Relaxed surfaces of Bi2IrO6 (P42/mnm)

Miller indices refer to the conventional cell with roughly a = 5.0 Å, c = 10.2 Å. A slab's termination, or an adsorbate's site, needn't be the most stable one. Unless it was free, the lattice is the bulk crystal's, which may come from another functional.

A (210) slab (24 Bi, 12 Ir and 72 O atoms, net moment 1.6 μB), relaxed in r2SCAN with the first 54 atoms held:
108
Lattice="10.1255 0 0 0 11.1873 0 0 0 29.797" pbc="T T F"
O 1.511 1.214 11.689
O 8.615 1.214 11.689
O 0 7.318 11.705
O 5.063 1.539 11.798
Bi 1.699 3.356 12.404
Ir 5.063 3.356 12.404
Bi 8.426 3.356 12.404
O 5.063 5.174 13.009
O 1.511 5.499 13.118
O 8.615 5.499 13.118
O 0 10.581 13.102
O 3.552 10.473 13.428
O 6.573 10.473 13.428
Ir 0 6.712 13.522
Bi 3.364 6.712 13.522
Bi 6.762 6.712 13.522
O 3.552 2.952 13.617
O 6.573 2.952 13.617
O 0 2.843 13.942
O 1.511 7.926 13.927
O 8.615 7.926 13.927
O 5.063 8.251 14.035
Bi 1.699 10.069 14.641
Ir 5.063 10.069 14.641
Bi 8.426 10.069 14.641
O 5.063 0.699 15.247
O 0 6.107 15.34
O 1.511 1.024 15.355
O 8.615 1.024 15.355
O 3.552 5.998 15.665
O 6.573 5.998 15.665
Ir 0 2.237 15.76
Bi 3.364 2.237 15.76
Bi 6.762 2.237 15.76
O 3.552 9.664 15.855
O 6.573 9.664 15.855
O 1.511 3.451 16.164
O 8.615 3.451 16.164
O 0 9.556 16.18
O 5.063 3.776 16.273
Bi 1.699 5.594 16.879
Ir 5.063 5.594 16.879
Bi 8.426 5.594 16.879
O 5.063 7.411 17.484
O 0 1.632 17.577
O 1.511 7.736 17.593
O 8.615 7.736 17.593
O 3.552 1.523 17.902
O 6.573 1.523 17.902
Ir 0 8.95 17.997
Bi 3.364 8.95 17.997
Bi 6.762 8.95 17.997
O 3.552 5.189 18.092
O 6.573 5.189 18.092
O 1.338 3.9 8.404
O 8.787 3.9 8.404
O 0 6.391 8.555
O 3.593 7.236 8.954
O 6.533 7.236 8.954
Ir 0 4.761 9.293
Bi 3.344 4.867 9.265
Bi 6.781 4.867 9.265
O 0 0.074 9.602
O 5.063 9.49 10.101
Ir 5.063 7.65 10.191
Bi 1.726 7.817 10.162
Bi 8.4 7.817 10.162
O 1.693 5.592 10.309
O 8.433 5.592 10.309
O 5.063 5.756 10.431
O 0 3.709 10.842
O 3.551 3.645 11.108
O 6.575 3.645 11.108
O 1.544 9.889 11.225
O 8.581 9.889 11.225
Ir 0 11.162 11.338
Bi 3.326 11.108 11.368
Bi 6.799 11.108 11.368
O 3.461 7.798 11.466
O 6.664 7.798 11.466
O 0 5.186 18.194
O 1.512 10.2 18.368
O 8.614 10.2 18.368
O 5.063 10.498 18.532
Bi 1.766 1.169 19.07
Bi 8.359 1.169 19.07
Ir 5.063 1.105 19.232
O 5.063 3.024 19.638
O 1.566 3.427 19.559
O 8.56 3.427 19.559
O 0 8.415 19.854
Ir 0 4.596 20.067
O 5.063 6.182 20.068
Bi 3.366 4.53 20.151
Bi 6.759 4.53 20.151
O 3.392 8.254 20.174
O 6.734 8.254 20.174
O 1.535 5.869 20.321
O 8.59 5.869 20.321
O 3.644 0.802 20.373
O 6.482 0.802 20.373
Ir 5.063 7.553 21.295
Bi 1.793 7.676 21.356
Bi 8.332 7.676 21.356
O 0 4.104 21.773
O 5.063 9.116 22.015
O 3.635 6.704 22.206
O 6.491 6.704 22.206

A (102) slab (16 Bi, 8 Ir and 48 O atoms, net moment 0.1 μB), relaxed in r2SCAN:
72
Lattice="5.0031 0 0 0 14.2355 0 0 0 28.8423" pbc="T T F"
O 4.899 6.562 6.611
Bi 2.159 3.712 7.7
O 0.433 8.923 7.872
Ir 0.632 7.131 8.073
O 2.398 7.164 8.21
O 1.232 2.011 8.429
O 3.209 12.015 8.442
O 0.778 5.018 8.552
Bi 2.576 10.157 8.91
Bi 4.867 13.097 9.288
O 3.357 0.555 9.437
O 3.172 3.368 9.505
O 4.953 7.169 9.763
O 0.944 11.058 10.011
Ir 2.155 1.742 10.147
Bi 4.751 4.784 10.562
O 1.036 0.289 10.804
O 3.629 9.694 10.805
O 0.839 2.964 10.981
Bi 2.32 7.6 11.208
O 4.173 12.371 11.247
Ir 0.012 10.65 11.718
O 1.438 5.656 11.814
O 2.977 1.505 11.927
O 0.924 8.882 12.194
Bi 2.39 13.585 12.351
O 3.723 4.211 12.626
O 1.38 11.559 12.692
Bi 4.879 2.221 12.901
O 3.265 6.946 13.021
Ir 2.347 5.19 13.537
O 4.12 10.236 13.452
O 0.757 0.177 13.631
O 1.419 3.54 13.982
Bi 4.918 8.199 14.129
O 3.506 13.073 14.368
O 1.004 6.185 14.474
Bi 2.417 11.059 14.713
O 3.921 1.482 14.86
O 3.259 4.845 15.212
Ir 4.849 14.067 15.306
O 1.619 9.021 15.39
O 0.763 12.312 15.821
Bi 2.377 2.801 15.941
O 1.221 0.811 16.216
O 3.881 7.699 16.15
Bi 4.892 5.672 16.492
O 3.425 10.375 16.648
O 0.476 3.517 16.915
O 3.94 13.601 17.028
Ir 2.514 8.607 17.124
O 1.671 6.887 17.595
Bi 4.821 11.657 17.635
O 3.341 2.058 17.861
O 3.537 4.733 18.038
O 1.128 9.563 18.037
Bi 2.249 0.238 18.28
Ir 4.657 3.28 18.695
O 3.446 8.2 18.832
O 2.451 12.088 19.079
O 0.671 1.654 19.338
O 0.856 4.466 19.406
Bi 2.366 6.16 19.554
Bi 0.074 9.1 19.932
O 3.279 0.004 20.29
O 3.733 3.011 20.414
O 0.707 7.243 20.401
O 4.899 12.094 20.632
Ir 3.134 12.127 20.769
O 2.934 10.334 20.971
Bi 4.66 1.31 21.143
O 2.398 12.696 22.232
